Relaxed surfaces of SrZnPbAs2 (R-3m)

Miller indices refer to the conventional cell with roughly a = 4.3 Å, c = 50.1 Å. A slab's termination, or an adsorbate's site, needn't be the most stable one. Unless it was free, the lattice is the bulk crystal's, which may come from another functional.

A (0001) slab (4 As, 2 Pb, 2 Sr and 2 Zn atoms), relaxed in r2SCAN+rVV10:
10
Lattice="4.2404 0 0 -2.1202 3.6723 0 0 0 29.3675" pbc="T T F"
Pb 0 0 7.684
As 2.12 1.224 9.15
Sr 0 2.448 11.083
As 0 0 13.041
Zn 2.12 1.224 13.752
Zn 0 0 15.616
As 2.12 1.224 16.327
Sr 0 2.448 18.285
As 0 0 20.218
Pb 2.12 1.224 21.684
